Relaxed structures: Zn0.5Cd0.5Se/Zn0.375Mg0.625Se0.875Te0.125 on InP(001)

Each layer is strained to the substrate's lattice, and an alloy is one quasirandom cell.

A superlattice of the two layers (Cd12Mg15Se46Te2Zn21), relaxed in r2SCAN:
96
Lattice="8.3226 0 0 0 8.3226 0 0 0 35.2569" pbc="T T T"
Zn 0.028 0.018 0.743
Cd 4.122 0.006 0.748
Cd 0.033 4.154 0.732
Cd 4.123 4.151 0.74
Se 6.354 0.1 2.173
Se 6.241 4.069 2.303
Se 1.956 8.316 2.276
Se 2.075 4.172 2.405
Zn 2.043 2.047 3.68
Zn 6.28 2.046 3.674
Zn 2.041 6.279 3.705
Cd 6.289 6.288 3.723
Se 4.159 1.961 4.969
Se 0.002 2.079 5.093
Se 4.04 6.352 5.112
Se 0.128 6.238 5.239
Zn 0.034 0.04 6.508
Zn 4.12 0.041 6.5
Zn 0.034 4.115 6.524
Cd 4.112 4.11 6.517
Se 6.239 0.006 7.784
Se 2.077 0.125 7.912
Se 6.353 4.162 7.92
Se 1.954 4.048 8.05
Zn 2.043 2.041 9.458
Cd 6.293 2.034 9.477
Cd 2.034 6.294 9.457
Cd 6.291 6.296 9.468
Se 4.045 2.075 10.866
Se 0.129 1.948 11.008
Se 4.16 6.243 11.008
Se 0.003 6.36 11.15
Cd 0.042 4.108 12.538
Cd 4.104 4.109 12.544
Zn 0.037 0.038 12.567
Cd 4.105 0.047 12.559
Se 6.344 0.14 13.971
Se 1.962 0.007 14.112
Se 6.236 4.036 14.087
Se 2.073 4.16 14.225
Zn 2.051 2.05 15.519
Zn 6.268 2.05 15.515
Zn 2.047 6.277 15.512
Cd 6.265 6.287 15.466
Se 4.157 2.01 16.837
Se 0.001 2.079 16.919
Se 4.054 6.313 16.914
Se 0.094 6.245 16.993
Zn 0.026 0.02 18.303
Zn 4.128 0.02 18.288
Zn 0.027 4.142 18.306
Mg 4.126 4.144 18.283
Se 6.236 8.321 19.603
Se 2.078 0.017 19.698
Se 6.294 4.171 19.663
Se 2.019 4.157 19.76
Mg 6.264 2.063 21.112
Mg 6.263 6.269 21.135
Mg 2.045 2.065 21.226
Mg 2.043 6.271 21.224
Se 4.2 2.087 22.606
Se 4.195 6.238 22.641
Se 8.266 2.02 22.695
Se 8.27 6.313 22.73
Mg 4.294 0.023 24.101
Mg 4.279 4.142 24.123
Mg 8.205 4.146 24.142
Zn 8.232 0.028 24.167
Te 2.038 0.031 25.674
Se 6.297 0.055 25.692
Te 2.086 4.132 25.753
Se 6.238 4.103 25.763
Zn 6.265 2.055 27.167
Mg 6.264 6.259 27.172
Zn 2.061 2.055 27.316
Mg 2.069 6.27 27.427
Se 4.203 2.018 28.598
Se 8.284 2.081 28.656
Se 4.235 6.291 28.73
Se 8.255 6.239 28.779
Zn 4.195 0.03 30.061
Zn 8.292 0.03 30.066
Mg 4.19 4.124 30.099
Zn 8.291 4.13 30.084
Se 2.079 0.012 31.384
Se 6.246 0.023 31.462
Se 6.313 4.147 31.548
Se 2.009 4.158 31.472
Mg 2.044 2.055 32.924
Mg 2.039 6.278 32.935
Mg 6.282 2.056 33.008
Mg 6.279 6.276 32.98
Se 4.133 2.079 34.373
Se 4.144 6.241 34.385
Se 0.037 1.966 34.5
Se 0.014 6.365 34.518
